Relaxed surfaces of Sb3Sn2Cu (P3m1)

Miller indices refer to the conventional cell with roughly a = 4.3 Å, c = 10.3 Å. A slab's termination, or an adsorbate's site, needn't be the most stable one. Unless it was free, the lattice is the bulk crystal's, which may come from another functional.

A (0001) slab (2 Cu, 6 Sb and 4 Sn atoms), relaxed in r2SCAN+rVV10 with the first 5 atoms held:
12
Lattice="4.3673 0 0 -2.1836 3.7822 0 0 0 32.2804" pbc="T T F"
Sb 0 0 13.689
Sn 0 2.521 15.142
Sb 2.184 1.261 17.138
Sn 0 0 18.64
Sb 0 2.521 20.861
Sb 2.184 1.261 7.226
Sn 0 0 8.58
Cu 0 0 11.144
Sb 0 2.521 11.131
Cu 0 0 21.184
Sb 0 0 23.716
Sn 0 2.521 25.132

A (01-13) slab (5 Cu, 15 Sb and 10 Sn atoms), relaxed in r2SCAN+rVV10 with the first 11 atoms held:
30
Lattice="4.3673 0 0 -2.1836 15.1231 0 0 0 26.4833" pbc="T T F"
Sn 2.184 6.077 11.549
Sb 0 4.139 11.842
Cu 0 10.597 12.141
Sn 2.184 1.873 12.506
Sb 2.184 15.09 12.763
Sb 2.184 11.329 13.216
Sn 0 8.915 14.049
Sb 2.184 6.976 14.342
Cu 2.184 13.434 14.641
Sn 0 4.711 15.006
Sb 2.184 2.804 15.263
Sb 3.222 5.654 7.638
Sn -0.36 11.121 7.747
Sb 1.833 9.164 7.825
Cu 1.019 6.51 8.767
Sn -0.278 3.37 9.105
Sb 1.929 1.508 9.515
Cu 3.141 7.472 9.547
Sn 1.824 14.232 10.02
Sb -0.383 12.333 10.371
Sb 0.828 8.69 10.488
Sb 0.051 14.321 15.669
Sn 2.195 11.68 16.575
Sb 0.038 9.747 16.81
Cu 2.822 1.31 17.206
Sn 2.164 7.224 17.297
Sb 0.608 2.422 17.904
Sb 0.031 5.306 17.889
Sn 0.126 14.362 18.603
Sb 2.312 12.693 19.289
